Relaxed point defects in Cu2HgSiTe3S (Cm)

Each is one defect in a periodic cell, named by the atoms that it adds and removes. Nearby atoms may have rearranged, and its site needn't be the most stable one. Unless it was free, the lattice is the bulk crystal's, which may come from another functional.

One interstitial B atom (BCu12Hg6S6Si6Te18, charge +3), loosely relaxed in r2SCAN+rVV10:
49
Lattice="4.095 8.4656 -5.6795 4.3162 8.4656 5.6626 8.4113 -8.4656 -0.0169" pbc="T T T"
S 8.194 4.263 -4.473
S 4.124 8.462 -4.219
Si 6.458 4.272 -3.19
Hg 10.471 4.274 -3.015
Si 10.754 0.009 -2.803
Hg 6.873 8.424 -2.604
Te 6.365 2.314 -1.569
Te 14.648 6.146 -1.569
Te 6.361 -2.312 -1.506
Te 2.088 1.915 -1.452
Te 6.235 10.796 -1.472
Te 10.508 -1.996 -1.369
Te 10.464 2.009 -1.375
Te 6.269 6.071 -1.42
Te 10.522 6.559 -1.438
Te 10.515 10.342 -1.418
Cu 8.261 -6.748 -0.151
Cu 4.193 -2.335 -0.093
Cu 4.229 2.301 -0.102
Cu 8.328 10.423 -0.086
Cu 8.249 15.204 -0.143
Cu 8.361 -1.93 0.015
Cu 8.318 1.941 0.038
Cu 12.55 2.339 0.011
Cu 4.16 6.091 0.042
Cu 12.581 6.152 -0.015
Cu 8.367 6.579 -0.04
Cu 12.573 10.799 0.02
B 15.512 8.472 0.124
Te 13.374 8.469 0.921
Te 8.691 -4.281 1.028
Te 4.574 0 1.03
Te 4.45 8.467 1.023
Te 8.687 12.787 0.98
Te 8.691 4.274 1.089
S 8.135 8.509 1.142
S 8.276 -0.002 1.188
S 4.14 4.156 1.207
S 12.541 4.252 1.207
Hg 10.525 -0.005 2.503
Si 2.417 4.15 2.48
Si 10.818 4.273 2.484
Si 6.476 8.479 2.543
Si 6.61 -0.001 2.568
Hg 6.432 12.684 2.635
Hg 6.359 4.194 2.756
Hg 10.079 8.45 2.793
Te 10.557 2.315 4.139
Te 6.403 6.572 4.203

One interstitial B atom (BCu12Hg6S6Si6Te18, charge +1), loosely relaxed in r2SCAN+rVV10:
49
Lattice="4.095 8.4656 -5.6795 4.3162 8.4656 5.6626 8.4113 -8.4656 -0.0169" pbc="T T T"
S 8.192 4.223 -4.485
S 12.377 0.014 -4.43
Si 10.681 0.021 -3.105
Si 6.505 4.268 -3.103
Hg 10.393 4.262 -3.051
Hg 6.081 8.501 -2.843
Te 6.374 -2.422 -1.467
Te 6.414 2.349 -1.464
Te 14.839 6.235 -1.49
Te 10.594 10.419 -1.451
Te 10.679 -1.925 -1.433
Te 2.198 1.926 -1.444
Te 10.702 1.957 -1.45
Te 6.373 6.146 -1.407
Te 10.618 6.528 -1.43
Te 6.41 10.837 -1.388
Cu 8.559 -1.945 -0.103
Cu 8.622 1.758 -0.08
Cu 12.74 10.791 -0.064
Cu 8.474 -6.566 -0.026
Cu 4.248 -2.319 -0.01
Cu 4.263 2.324 -0.018
Cu 12.74 6.183 -0.02
Cu 8.475 6.544 -0.007
Cu 8.491 10.399 0.031
Cu 8.495 15.078 -0.036
Cu 12.733 2.372 0.058
Cu 4.291 6.167 0.099
B 9.252 -0.132 0.697
S 7.437 -0.035 0.708
Te 8.756 4.167 1.049
Te 8.738 -4.232 1.122
Te 4.692 8.511 1.123
Te 12.922 8.503 1.11
Te 8.746 12.771 1.087
Te 4.222 0.014 1.152
S 4.104 4.224 1.237
S 12.535 4.284 1.224
S 8.438 8.462 1.234
Hg 10.513 -0.032 2.425
Si 10.823 4.15 2.55
Si 2.433 4.273 2.621
Hg 6.376 4.261 2.634
Si 6.729 8.481 2.562
Si 6.249 0.007 2.684
Hg 6.385 12.665 2.66
Hg 10.594 8.425 2.757
Te 10.756 2.196 4.156
Te 6.529 6.549 4.194

One interstitial B atom (BCu12Hg6S6Si6Te18, charge -1), loosely relaxed in r2SCAN+rVV10:
49
Lattice="4.095 8.4656 -5.6795 4.3162 8.4656 5.6626 8.4113 -8.4656 -0.0169" pbc="T T T"
S 8.027 4.184 -4.743
S 12.451 -0.123 -4.377
Si 6.33 4.542 -3.42
Hg 10.213 4.044 -3.349
Hg 6.423 7.089 -3.238
Si 10.716 -0.049 -3.127
Hg 6.502 0.377 -2.542
Te 10.738 6.353 -1.786
Te 10.501 1.935 -1.555
Te 10.475 10.312 -1.635
Te 6.245 10.477 -1.645
Te 6.39 -2.241 -1.481
Te 10.645 -1.96 -1.454
Te 2.046 1.954 -1.43
Te 6.287 2.854 -1.384
Te 14.702 6.123 -1.394
Te 6.509 6.863 -0.411
Cu 4.182 -2.295 -0.2
Cu 8.288 9.974 -0.201
Cu 8.376 1.921 -0.119
Cu 12.624 2.364 -0.128
Cu 8.964 6.282 -0.078
Cu 12.5 10.655 -0.143
Cu 8.485 -1.951 -0.037
Cu 4.123 2.446 -0.005
Cu 12.583 6.146 0.049
Cu 8.408 14.921 0.007
Cu 8.427 -6.674 0.093
Cu 4.108 6.337 0.329
Te 8.579 12.456 0.868
Te 4.38 0.046 1.008
S 9.173 8.304 1.047
B 7.381 8.354 0.997
Te 8.709 -4.265 1.1
S 8.205 0.014 1.105
Te 12.882 8.462 1.15
Te 8.79 4.138 1.194
S 12.5 4.218 1.21
Te 12.346 0.24 1.294
S 3.96 4.292 1.316
Si 6.492 -0.078 2.421
Si 6.154 8.592 2.528
Si 10.86 4.228 2.613
Hg 6.308 4.273 2.643
Hg 6.396 12.706 2.633
Si 2.29 4.154 2.711
Hg 10.087 0.035 2.932
Te 6.352 6.603 4.129
Te 10.669 2.382 4.362

One interstitial B atom (BCu12Hg6S6Si6Te18, atomic moments summing to 0.6 μB), loosely relaxed in r2SCAN+rVV10:
49
Lattice="4.095 8.4656 -5.6795 4.3162 8.4656 5.6626 8.4113 -8.4656 -0.0169" pbc="T T T"
S 12.394 0.029 -4.452
S 8.221 4.232 -4.463
Si 10.704 0.009 -3.114
Si 6.519 4.268 -3.11
Hg 10.463 4.245 -3.044
Hg 6.084 8.495 -2.846
Te 6.383 -2.401 -1.462
Te 10.694 -1.955 -1.512
Te 2.195 1.92 -1.466
Te 10.678 1.941 -1.477
Te 6.401 2.349 -1.473
Te 14.829 6.222 -1.453
Te 6.389 6.139 -1.406
Te 10.603 6.535 -1.429
Te 10.587 10.423 -1.426
Te 6.41 10.831 -1.385
Cu 8.58 -1.907 -0.146
Cu 8.572 1.788 -0.115
Cu 8.484 -6.539 -0.022
Cu 4.251 -2.319 -0.01
Cu 4.253 2.329 -0.017
Cu 12.708 2.336 0.042
Cu 12.708 6.164 -0.002
Cu 8.482 6.533 0.009
Cu 8.487 10.375 0.032
Cu 12.727 10.8 -0.044
Cu 8.497 15.075 -0.025
Cu 4.28 6.161 0.062
B 9.259 -0.089 0.687
S 7.452 -0.028 0.759
Te 8.784 -4.193 1.099
Te 8.743 4.162 1.08
Te 4.659 8.488 1.146
Te 12.934 8.499 1.109
Te 8.792 12.754 1.059
Te 4.207 0.018 1.153
S 4.107 4.231 1.239
S 12.509 4.252 1.222
S 8.44 8.451 1.243
Hg 10.424 -0.021 2.469
Si 10.814 4.152 2.567
Si 2.438 4.281 2.631
Si 6.72 8.469 2.553
Hg 6.416 12.673 2.629
Si 6.249 0.019 2.686
Hg 6.368 4.249 2.652
Hg 10.616 8.427 2.759
Te 10.749 2.218 4.188
Te 6.527 6.547 4.197

One interstitial B atom (BCu12Hg6S6Si6Te18, charge +2, atomic moments summing to 0.7 μB), loosely relaxed in r2SCAN+rVV10:
49
Lattice="4.095 8.4656 -5.6795 4.3162 8.4656 5.6626 8.4113 -8.4656 -0.0169" pbc="T T T"
S 8.198 4.26 -4.475
S 12.511 0.004 -4.187
Si 6.46 4.266 -3.194
Hg 10.476 4.253 -2.987
Si 10.761 0.014 -2.797
Hg 6.852 8.402 -2.623
Te 6.365 2.311 -1.569
Te 14.664 6.089 -1.585
Te 6.372 -2.295 -1.526
Te 2.097 1.919 -1.461
Te 6.223 10.777 -1.479
Te 10.51 -1.99 -1.355
Te 6.241 6.061 -1.424
Te 10.541 6.566 -1.437
Te 10.51 10.333 -1.406
Te 10.465 1.994 -1.337
Cu 8.281 -6.738 -0.167
Cu 8.28 15.202 -0.17
Cu 4.223 -2.339 -0.096
Cu 4.229 2.312 -0.107
Cu 8.367 6.583 -0.08
Cu 8.311 10.439 -0.082
Cu 8.361 -1.932 0.021
Cu 8.309 1.935 0.039
Cu 12.561 2.339 0.027
Cu 12.605 6.158 -0.018
Cu 12.602 10.817 -0.03
Cu 4.147 6.095 0.071
B 15.549 8.464 0.099
Te 13.392 8.485 0.939
Te 8.654 -4.299 1.016
Te 4.576 0.009 1.028
Te 4.451 8.468 1.05
Te 8.681 12.789 0.994
Te 8.657 4.292 1.072
S 8.141 8.502 1.125
S 8.278 -0.004 1.204
S 4.113 4.15 1.223
S 12.519 4.263 1.206
Si 2.364 4.136 2.475
Si 10.781 4.288 2.471
Si 6.49 8.477 2.542
Si 6.609 -0.001 2.57
Hg 10.521 -0.018 2.576
Hg 6.404 12.703 2.643
Hg 6.358 4.185 2.761
Hg 10.105 8.463 2.757
Te 10.586 2.358 4.101
Te 6.425 6.568 4.21

One interstitial Ni atom (Cu12Hg6NiS6Si6Te18, charge +2, atomic moments summing to 1.7 μB), loosely relaxed in r2SCAN+rVV10:
49
Lattice="4.095 8.4656 -5.6795 4.3162 8.4656 5.6626 8.4113 -8.4656 -0.0169" pbc="T T T"
S 8.167 4.3 -4.454
S 12.411 -0.019 -4.395
Si 6.468 4.261 -3.122
Si 10.694 -0.005 -3.03
Hg 10.41 4.235 -2.979
Hg 6.572 8.434 -2.87
Te 6.367 -2.328 -1.494
Te 6.392 2.302 -1.518
Te 10.521 6.554 -1.457
Te 6.319 10.793 -1.48
Te 10.536 -1.943 -1.443
Te 2.121 1.914 -1.418
Te 10.538 1.931 -1.444
Te 14.695 6.038 -1.366
Te 6.297 6.127 -1.425
Te 10.516 10.37 -1.441
Ni 15.23 8.456 -0.449
Cu 4.236 -2.303 -0.058
Cu 4.261 2.348 -0.085
Cu 12.623 2.315 -0.061
Cu 8.41 -6.557 0.028
Cu 8.405 -1.895 -0.035
Cu 8.412 1.898 -0.019
Cu 4.181 6.152 0.009
Cu 8.384 6.561 -0.031
Cu 8.364 10.386 -0.037
Cu 12.537 10.841 0.029
Cu 8.444 15.01 -0.027
Cu 12.518 6.125 0.051
Te 4.595 0.037 1.029
Te 8.687 -4.202 1.088
Te 8.678 4.24 1.061
Te 4.445 8.488 1.098
Te 13.002 8.487 1.065
Te 8.699 12.7 1.087
S 8.331 -0.002 1.224
S 4.112 4.228 1.199
S 12.491 4.188 1.213
S 8.189 8.476 1.174
Si 2.398 4.209 2.5
Si 10.773 4.222 2.503
Si 6.624 0.003 2.576
Hg 10.521 -0.028 2.638
Si 6.527 8.478 2.577
Hg 6.355 4.209 2.705
Hg 14.75 4.219 2.671
Hg 10.315 8.445 2.699
Te 6.455 6.546 4.213
Te 10.61 2.403 4.313

One interstitial Ni atom (Cu12Hg6NiS6Si6Te18, charge +4), relaxed in r2SCAN+rVV10:
49
Lattice="4.095 8.4656 -5.6795 4.3162 8.4656 5.6626 8.4113 -8.4656 -0.0169" pbc="T T T"
S 8.147 4.325 -4.467
S 12.351 -0.02 -4.422
Si 6.441 4.262 -3.143
Si 10.663 -0.016 -3.006
Hg 10.341 4.226 -2.969
Hg 6.633 8.404 -2.874
Te 6.38 -2.323 -1.495
Te 6.431 2.307 -1.54
Te 10.531 6.545 -1.457
Te 6.327 10.799 -1.494
Te 10.542 -1.969 -1.446
Te 2.137 1.912 -1.416
Te 10.535 1.942 -1.437
Te 6.275 6.131 -1.413
Te 10.524 10.371 -1.439
Te 14.7 6.058 -1.327
Ni 15.23 8.483 -0.434
Cu 4.251 -2.281 -0.066
Cu 12.643 2.327 -0.082
Cu 4.3 2.373 -0.125
Cu 8.435 -6.555 0.042
Cu 8.419 -1.907 -0.037
Cu 8.424 1.886 0.005
Cu 4.173 6.171 0.04
Cu 8.385 6.56 -0.034
Cu 8.359 10.373 -0.04
Cu 12.556 10.863 0.007
Cu 8.46 15.013 -0.025
Cu 12.53 6.136 0.069
Te 4.623 0.067 1.002
Te 8.65 -4.201 1.101
Te 8.641 4.235 1.059
Te 4.445 8.508 1.104
Te 13.003 8.501 1.057
Te 8.653 12.692 1.067
S 8.366 -0.02 1.232
S 4.112 4.23 1.193
S 12.467 4.186 1.215
S 8.206 8.472 1.184
Si 2.391 4.215 2.492
Si 10.741 4.193 2.499
Si 6.644 -0.009 2.576
Si 6.528 8.465 2.575
Hg 10.534 -0.042 2.662
Hg 6.316 4.198 2.721
Hg 14.713 4.192 2.673
Hg 10.346 8.436 2.663
Te 6.46 6.537 4.203
Te 10.629 2.395 4.362

One interstitial Ni atom (Cu12Hg6NiS6Si6Te18, charge +1, atomic moments summing to 0.9 μB), loosely relaxed in r2SCAN+rVV10:
49
Lattice="4.095 8.4656 -5.6795 4.3162 8.4656 5.6626 8.4113 -8.4656 -0.0169" pbc="T T T"
S 12.44 0.004 -4.371
S 8.19 4.28 -4.441
Si 6.483 4.254 -3.117
Si 10.718 0.004 -3.037
Hg 10.462 4.234 -2.986
Hg 6.57 8.432 -2.858
Te 6.394 -2.329 -1.483
Te 6.4 2.304 -1.5
Te 6.328 10.783 -1.468
Te 10.555 -1.939 -1.438
Te 2.147 1.92 -1.416
Te 10.552 1.935 -1.436
Te 6.307 6.111 -1.416
Te 14.712 6.072 -1.386
Te 10.535 6.55 -1.445
Te 10.528 10.372 -1.435
Ni 15.215 8.496 -0.352
Cu 4.252 -2.326 -0.059
Cu 4.272 2.332 -0.057
Cu 8.455 -6.54 0.031
Cu 8.435 -1.891 -0.014
Cu 8.428 1.901 -0.01
Cu 12.63 2.298 -0.031
Cu 4.189 6.148 0.026
Cu 8.396 6.553 -0.024
Cu 8.378 10.39 -0.027
Cu 8.443 15.024 -0.02
Cu 12.536 6.115 0.058
Cu 12.54 10.814 0.051
Te 4.612 0.014 1.045
Te 8.742 -4.195 1.111
Te 8.71 4.24 1.088
Te 4.453 8.476 1.13
Te 12.993 8.467 1.102
Te 8.712 12.705 1.093
S 8.344 0.007 1.24
S 4.133 4.216 1.211
S 12.515 4.184 1.219
S 8.195 8.471 1.177
Si 2.44 4.234 2.547
Si 10.809 4.21 2.533
Si 6.639 0.006 2.589
Si 6.54 8.476 2.588
Hg 10.514 0.002 2.722
Hg 6.373 4.213 2.71
Hg 10.308 8.442 2.717
Hg 6.364 12.693 2.697
Te 6.465 6.547 4.227
Te 10.628 2.401 4.344

One interstitial Ni atom (Cu12Hg6NiS6Si6Te18, charge +3, atomic moments summing to 2.5 μB), relaxed in r2SCAN+rVV10:
49
Lattice="4.095 8.4656 -5.6795 4.3162 8.4656 5.6626 8.4113 -8.4656 -0.0169" pbc="T T T"
S 12.397 -0.009 -4.38
S 8.192 4.315 -4.422
Si 6.483 4.257 -3.102
Si 10.684 -0.008 -3.015
Hg 10.448 4.217 -2.97
Hg 6.613 8.429 -2.843
Te 6.384 -2.325 -1.477
Te 6.418 2.299 -1.504
Te 10.548 6.537 -1.451
Te 6.329 10.791 -1.465
Te 10.557 -1.946 -1.427
Te 2.137 1.897 -1.396
Te 10.546 1.936 -1.416
Te 14.705 6.044 -1.371
Te 6.305 6.127 -1.395
Te 10.535 10.37 -1.42
Ni 15.215 8.448 -0.414
Cu 4.292 2.362 -0.086
Cu 8.412 -6.554 0.041
Cu 4.255 -2.303 -0.05
Cu 8.429 -1.882 -0.03
Cu 8.426 1.908 0.012
Cu 12.632 2.302 -0.032
Cu 4.192 6.157 0.048
Cu 8.417 6.559 -0.029
Cu 8.382 10.392 -0.024
Cu 12.557 10.881 0.026
Cu 8.46 15.019 -0.013
Cu 12.54 6.12 0.067
Te 4.612 0.043 1.026
Te 8.703 -4.194 1.095
Te 8.704 4.244 1.084
Te 4.449 8.49 1.138
Te 12.989 8.498 1.07
Te 8.716 12.71 1.103
S 8.341 0.003 1.238
S 4.137 4.221 1.225
S 12.536 4.19 1.235
S 8.205 8.475 1.184
Si 2.413 4.203 2.514
Si 10.806 4.228 2.514
Si 6.629 -0.003 2.588
Si 6.55 8.463 2.593
Hg 10.506 -0.039 2.668
Hg 6.387 4.207 2.725
Hg 10.329 8.439 2.71
Hg 6.38 12.662 2.717
Te 6.471 6.536 4.228
Te 10.622 2.396 4.311

One interstitial Ni atom (Cu24Hg12NiS12Si12Te36), relaxed in r2SCAN+rVV10:
97
Lattice="-12.7275 0 -5.6456 0.2212 -8.4656 11.3421 0.2212 8.4656 11.3421" pbc="T T T"
Hg -10.441 0.007 -2.937
Te -10.53 -2.324 -1.427
Te -10.549 2.335 -1.423
Cu -8.486 1.903 0.024
Cu -8.544 -1.917 0.14
Te -3.879 0.017 1.041
Te -12.297 -0.001 1.084
S -8.524 0.017 1.294
S -0.106 0.022 1.26
Si -1.826 0.008 2.549
Si -10.24 0.004 2.588
Hg -6.126 -0.006 2.742
Hg -10.386 -4.239 2.783
Hg -10.374 4.229 2.759
Te -6.207 -2.333 4.246
Te -2.01 -1.893 4.215
Te -2.02 1.901 4.229
Te -6.226 2.33 4.23
Te -10.429 6.574 4.24
Te -10.395 -6.57 4.28
Te -10.423 -1.89 4.257
Te -10.424 1.9 4.26
Cu -8.31 -6.135 5.704
Cu -8.34 -2.339 5.687
Cu 0.065 -2.331 5.651
Cu -4.129 -1.868 5.659
Cu -4.151 1.888 5.656
Cu -8.345 2.333 5.678
Cu 0.055 2.336 5.661
Cu -8.345 6.139 5.653
Te -12.201 4.257 6.74
Te -12.174 -4.223 6.772
Te -3.761 -4.175 6.777
Te -7.976 -0.003 6.756
Te -3.8 4.204 6.774
S -8.403 -4.229 6.945
S 0.012 -4.207 6.936
S -4.206 0.01 6.931
S -8.433 4.241 6.908
S 0.003 4.23 6.913
Si -5.912 -0.008 8.244
Si -1.704 4.205 8.22
Si -10.132 4.252 8.231
Si -10.111 -4.229 8.257
Si -1.689 -4.205 8.259
Hg -6.067 -4.254 8.441
Hg -10.26 -0.003 8.433
Hg -1.857 -0.006 8.389
Hg -6.146 4.197 8.415
Ni -4.049 7.278 8.538
Te -6.131 -6.568 9.944
Te -1.888 -6.102 9.921
Te -10.293 -2.329 9.935
Te -1.884 -2.302 9.925
Te -6.099 -1.9 9.913
Te -6.081 1.879 9.926
Te -1.89 2.32 9.897
Te -10.287 2.351 9.901
Te -1.916 6.13 9.859
Te -6.194 6.516 9.936
Cu 0.189 -6.554 11.346
Cu -4.041 -6.1 11.329
Cu -8.216 1.876 11.346
Cu 0.177 1.898 11.347
Cu -4.005 2.355 11.347
Cu -4.059 6.177 11.25
Cu 0.173 6.623 11.326
Cu -4.025 -2.323 11.355
Cu -8.216 -1.882 11.367
Cu 0.188 -1.88 11.356
Cu -12.386 2.376 11.374
Te -7.871 -4.229 12.426
Te -12.03 0.013 12.412
Te -3.648 0.013 12.428
Te -7.879 4.203 12.446
S -4.091 -4.221 12.608
S -8.274 0.005 12.63
S 0.123 0.01 12.608
S -4.103 4.268 12.567
Si -5.803 -4.232 13.91
Si -9.983 0.015 13.932
Si -1.586 0.015 13.917
Si -5.794 4.242 13.904
Hg -1.785 4.258 14.023
Hg -1.733 -4.222 14.092
Hg -5.914 -0.005 14.132
Te -5.976 -2.348 15.597
Te -1.792 -1.887 15.58
Te -1.713 1.946 15.552
Te -5.968 2.355 15.589
Cu 0.289 -2.34 16.998
Cu -3.823 2.048 16.952
Cu -3.905 -1.933 17.093
Te -7.729 -0.014 18.1
S -4.041 0.083 18.094
Si -5.651 0.021 19.596
Hg -1.574 0.1 19.655

One interstitial P atom (Cu12Hg6PS6Si6Te18, charge -3), loosely relaxed in r2SCAN+rVV10:
49
Lattice="4.095 8.4656 -5.6795 4.3162 8.4656 5.6626 8.4113 -8.4656 -0.0169" pbc="T T T"
S 8.461 4.285 -4.449
S 12.39 0.22 -4.294
Si 6.727 4.198 -3.182
Si 10.626 0.059 -3.058
Hg 10.757 4.173 -3.057
Hg 6.385 8.657 -2.765
Te 2.045 1.967 -1.681
Te 10.497 -1.984 -1.562
Te 6.36 6.142 -1.557
Te 10.609 6.566 -1.587
Te 6.309 2.304 -1.529
Te 10.444 10.388 -1.469
Te 6.41 -2.462 -1.408
Te 10.521 1.956 -1.383
Te 6.326 11.049 -1.44
Cu 8.152 -6.94 -0.492
Cu 4.106 2.253 -0.206
Te 14.654 5.623 -0.226
Cu 4.167 6.088 -0.155
Cu 8.47 6.596 -0.176
Cu 4.244 -2.322 -0.09
Cu 8.342 2.063 -0.063
Cu 12.56 10.922 -0.089
Cu 12.597 2.384 0.046
Cu 8.37 10.427 0.034
Cu 8.406 15.367 0.027
Cu 12.31 6.396 0.302
Te 8.642 -4.503 0.644
Cu 9.157 -1.806 0.615
Te 4.703 8.468 0.894
Te 4.426 0.021 1.031
S 4.032 4.143 1.016
Te 9.134 12.755 0.989
S 11.906 4.278 1.119
Te 8.357 4.35 1.095
S 8.178 0.176 1.161
S 8.408 8.462 1.164
Te 12.828 8.716 1.194
Hg 14.676 4.199 2.193
Si 2.24 4.274 2.228
Si 6.68 8.446 2.437
Si 6.542 0.076 2.459
Si 10.404 4.17 2.57
P 9.894 -2.24 2.709
Hg 6.041 4.243 2.7
Hg 10.532 8.323 2.829
Hg 11.64 -0.564 3.34
Te 10.312 2.052 3.877
Te 6.417 6.582 4.223

One interstitial P atom (Cu12Hg6PS6Si6Te18, charge -1), loosely relaxed in r2SCAN+rVV10:
49
Lattice="4.095 8.4656 -5.6795 4.3162 8.4656 5.6626 8.4113 -8.4656 -0.0169" pbc="T T T"
S 8.203 4.169 -4.553
S 12.405 0.011 -4.502
Si 6.55 4.196 -3.178
Hg 10.485 4.204 -3.196
Si 10.745 0.035 -3.107
Hg 6.129 8.336 -2.943
Hg 6.527 -0.038 -2.836
Hg 2.168 4.277 -2.826
Te 2.124 1.801 -1.606
Te 10.615 6.498 -1.593
Te 10.524 2 -1.528
Te 6.325 2.334 -1.474
Te 6.456 6.021 -1.452
Te 10.505 10.36 -1.497
Te 10.808 -1.837 -1.352
Te 14.815 5.98 -1.436
Te 6.442 -2.318 -1.328
Te 6.256 10.581 -1.266
Cu 8.385 -6.588 -0.118
Cu 8.416 2.027 -0.054
Cu 4.125 2.236 -0.113
Cu 12.639 6.259 -0.095
Cu 8.573 6.581 -0.067
Cu 12.597 10.769 -0.123
Cu 8.488 15.03 -0.051
Cu 4.256 -2.335 -0.013
Cu 8.624 -1.954 0.02
Cu 12.465 2.685 -0.006
Cu 8.44 10.305 0.023
Cu 4.455 6.004 0.337
P 5.481 7.978 0.676
S 8.005 0.073 1.022
Te 8.831 -4.311 1.057
Te 4.352 -0.014 1.106
Te 8.782 4.296 1.111
Te 13.002 8.519 1.054
Te 8.746 12.702 1.059
S 4.068 4.025 1.297
S 12.535 4.507 1.327
S 8.714 8.416 1.268
Te 12.189 0.877 1.788
Hg 10.142 -0.8 2.137
Si 6.849 8.286 2.349
Si 6.458 0.008 2.519
Si 10.829 4.296 2.643
Si 2.393 3.993 2.7
Hg 6.394 4.237 2.666
Te 10.609 2.299 4.157
Te 6.539 6.534 4.192

One interstitial P atom (Cu12Hg6PS6Si6Te18, charge +1), loosely relaxed in r2SCAN+rVV10:
49
Lattice="4.095 8.4656 -5.6795 4.3162 8.4656 5.6626 8.4113 -8.4656 -0.0169" pbc="T T T"
P 12.075 0.192 -4.62
S 8.128 4.286 -4.469
S 4.944 7.274 -3.891
Si 10.4 0.019 -3.121
Hg 10.395 4.231 -3.054
Si 6.447 4.266 -3.115
Hg 7.032 8.489 -2.419
Te 10.531 -1.928 -1.511
Te 2.151 1.941 -1.472
Te 10.448 1.938 -1.492
Te 14.625 6.23 -1.5
Te 10.544 6.547 -1.523
Te 10.536 10.383 -1.546
Te 6.295 -2.294 -1.418
Te 6.316 2.36 -1.444
Te 6.224 10.874 -1.412
Te 6.386 6.053 -1.27
Cu 8.37 10.193 -0.194
Cu 8.441 -6.468 -0.085
Cu 8.426 -1.876 -0.082
Cu 8.252 15.007 -0.065
Cu 4.111 -2.291 -0.049
Cu 8.378 1.91 -0.019
Cu 4.192 2.364 -0.002
Cu 12.478 2.353 -0.013
Cu 4.164 6.174 -0.002
Cu 12.533 6.152 0.006
Cu 8.516 6.56 0.037
Cu 12.545 10.85 -0.039
Te 4.47 8.513 1.049
Te 12.683 8.515 1.044
Te 8.709 12.556 0.972
Te 8.694 -4.168 1.082
Te 4.577 0.039 1.059
Te 8.758 4.236 1.076
S 8.382 0.003 1.19
S 12.473 4.248 1.23
S 4.054 4.264 1.229
S 8.255 8.449 1.237
Si 6.677 -0.001 2.5
Si 6.535 8.483 2.549
Hg 6.393 4.248 2.621
Si 2.368 4.273 2.563
Si 10.788 4.277 2.588
Hg 6.386 12.7 2.609
Hg 10.599 0.112 2.671
Hg 10.437 8.487 2.745
Te 10.618 2.379 4.25
Te 6.379 6.543 4.153

One interstitial P atom (Cu12Hg6PS6Si6Te18, charge -2, atomic moments summing to 0.6 μB), loosely relaxed in r2SCAN+rVV10:
49
Lattice="4.095 8.4656 -5.6795 4.3162 8.4656 5.6626 8.4113 -8.4656 -0.0169" pbc="T T T"
S 8.357 4.266 -4.461
S 12.389 0.223 -4.309
Si 6.649 4.177 -3.151
Si 10.631 0.085 -3.062
Hg 10.672 4.204 -3.099
Hg 6.348 8.607 -2.781
Te 2.062 1.968 -1.689
Te 10.613 6.553 -1.558
Te 10.488 -1.909 -1.49
Te 6.301 2.292 -1.499
Te 6.367 6.112 -1.529
Te 10.443 10.384 -1.483
Te 6.311 11 -1.473
Te 6.402 -2.457 -1.374
Te 10.501 1.987 -1.401
Cu 8.177 -6.94 -0.518
Te 14.704 5.729 -0.354
Cu 4.1 2.255 -0.187
Cu 4.182 6.085 -0.153
Cu 8.477 6.597 -0.158
Cu 4.227 -2.318 -0.075
Cu 12.534 10.878 -0.069
Cu 8.424 15.49 -0.123
Cu 8.341 2.04 -0.045
Cu 12.568 2.427 -0.003
Cu 8.363 10.417 -0.013
Cu 12.335 6.347 0.317
Cu 8.897 -1.906 0.625
Te 8.621 -4.537 0.66
Te 4.691 8.492 0.863
S 4.048 4.151 1.037
Te 9.027 12.755 1
Te 4.417 0.018 1.053
Te 8.479 4.344 1.087
S 8.198 0.166 1.202
S 8.433 8.47 1.156
Te 12.822 8.675 1.201
S 12.136 4.256 1.272
Si 2.246 4.215 2.223
Hg 14.812 4.346 2.321
Si 6.692 8.471 2.407
Si 6.539 0.06 2.48
Si 10.504 4.142 2.607
Hg 6.141 4.24 2.665
P 9.861 -2.301 2.756
Hg 10.523 8.319 2.848
Hg 11.573 -0.517 3.168
Te 10.318 2.033 3.915
Te 6.45 6.603 4.176

One interstitial P atom (Cu12Hg6PS6Si6Te18, atomic moments summing to 0.7 μB), relaxed in r2SCAN+rVV10:
49
Lattice="4.095 8.4656 -5.6795 4.3162 8.4656 5.6626 8.4113 -8.4656 -0.0169" pbc="T T T"
P 12 0.18 -4.734
S 8.123 4.274 -4.45
S 4.987 7.447 -3.841
Si 10.427 0.057 -3.161
Si 6.433 4.233 -3.098
Hg 10.409 4.218 -3.047
Hg 7.034 8.425 -2.388
Te 10.531 -1.895 -1.535
Te 2.133 1.945 -1.473
Te 10.439 1.947 -1.478
Te 14.699 6.18 -1.477
Te 10.564 6.539 -1.53
Te 10.497 10.397 -1.55
Te 6.305 -2.292 -1.419
Te 6.304 2.318 -1.438
Te 6.18 10.876 -1.443
Te 6.391 5.961 -1.231
Cu 8.32 10.216 -0.2
Cu 8.411 -6.431 -0.12
Cu 8.436 -1.852 -0.079
Cu 4.141 -2.303 -0.03
Cu 8.371 1.926 -0.014
Cu 4.18 2.346 0
Cu 12.476 2.358 0.01
Cu 12.579 6.148 -0.025
Cu 4.152 6.174 -0.012
Cu 8.544 6.566 0.033
Cu 12.511 10.851 -0.044
Cu 8.33 14.979 -0.01
Te 12.68 8.512 1.049
Te 8.722 12.531 0.988
Te 8.673 -4.152 1.055
Te 4.609 0.025 1.062
Te 8.763 4.25 1.086
Te 4.467 8.507 1.063
S 8.387 0.022 1.201
S 4.031 4.256 1.217
S 12.488 4.26 1.237
S 8.237 8.456 1.216
Si 6.682 0.005 2.505
Si 2.337 4.269 2.546
Hg 6.377 4.258 2.614
Si 10.789 4.279 2.579
Si 6.533 8.48 2.55
Hg 6.427 12.723 2.621
Hg 10.603 0.071 2.722
Hg 10.421 8.477 2.717
Te 10.579 2.391 4.225
Te 6.407 6.542 4.16
